Relaxed structures: Al0.75Ga0.25As/Al0.25Ga0.75As0.625Sb0.375 on GaAs(001)

Each layer is strained to the substrate's lattice, and an alloy is one quasirandom cell.

A superlattice of the two layers (Al26As39Ga22Sb9), relaxed in r2SCAN:
96
Lattice="7.9917 0 0 0 7.9917 0 0 0 34.9964" pbc="T T T"
Al 0.026 4.011 0.683
Ga 3.971 4.006 0.682
Al 0.01 7.979 0.709
Al 3.988 7.978 0.711
As 1.996 4.004 2.13
As 5.997 4.005 2.084
As 1.999 7.983 2.132
As 5.994 7.984 2.114
Al 1.999 1.998 3.534
Al 5.995 2.005 3.513
Al 5.994 5.988 3.529
Al 1.998 5.994 3.551
As 4.001 2 4.939
As 7.987 2.001 4.941
As 4.002 5.992 4.951
As 7.986 5.991 4.954
Ga 4 0.004 6.366
Al 7.991 0.005 6.363
Al 0 3.992 6.364
Ga 3.998 3.993 6.368
As 1.997 0.002 7.785
As 1.996 3.995 7.782
As 5.997 3.998 7.783
As 5.996 7.99 7.785
Al 2.001 2.003 9.199
Ga 5.991 2 9.199
Al 2 5.99 9.2
Al 5.989 5.992 9.203
As 0.001 2.002 10.617
As 3.996 1.998 10.62
As 3.997 5.994 10.618
As 7.989 5.991 10.614
Al 3.998 0 12.034
Al 7.989 0.001 12.027
Ga 4.004 3.995 12.045
Al 7.979 3.997 12.038
As 1.996 0.003 13.44
As 5.995 0.002 13.447
As 1.99 3.994 13.447
As 5.998 3.996 13.488
Al 1.997 1.999 14.86
Al 5.992 1.978 14.891
Al 1.997 5.995 14.853
Al 5.992 6.016 14.886
As 0.014 1.975 16.293
As 3.978 1.977 16.291
As 0.015 6.017 16.283
As 3.978 6.017 16.281
Ga 0.002 4.001 17.664
Ga 3.994 4.002 17.668
Al 3.905 7.986 17.74
Ga 0.072 7.985 17.761
Sb 1.995 4.007 19.288
Sb 5.997 4.008 19.291
As 2.001 7.984 19.264
Sb 5.984 7.98 19.301
Ga 1.996 1.897 20.785
Ga 1.996 6.099 20.822
Al 5.994 1.998 20.924
Al 5.994 5.995 20.966
As 0.041 1.967 22.264
As 3.954 1.959 22.264
As 0.042 6.03 22.321
As 3.953 6.026 22.321
Ga 0.106 3.972 23.66
Ga 3.896 3.965 23.663
Ga 0.012 0.033 23.766
Al 3.982 0.026 23.76
As 2 0.04 25.186
As 5.99 0.062 25.173
As 1.998 3.945 25.175
Sb 6 3.965 25.191
Ga 1.996 5.984 26.499
Ga 5.994 6.121 26.612
Ga 1.993 1.991 26.686
Ga 5.999 1.899 26.79
As 0.037 1.938 28.181
As 3.959 1.947 28.167
Sb 0.039 6.021 28.168
Sb 3.954 6.032 28.166
Ga 4.003 3.894 29.612
Ga 7.988 3.887 29.619
Ga 0.121 0.074 29.765
Al 3.865 0.103 29.76
Sb 2 3.964 31.235
Sb 5.995 3.957 31.246
As 2.001 0.047 31.323
Sb 5.993 0.032 31.255
Ga 1.998 1.944 32.85
Ga 2.001 6.062 32.769
Al 6.001 1.994 32.937
Al 6 5.993 32.864
As 0.027 6.006 34.249
As 3.977 6.009 34.246
As 0.025 1.988 34.307
As 3.977 1.981 34.299
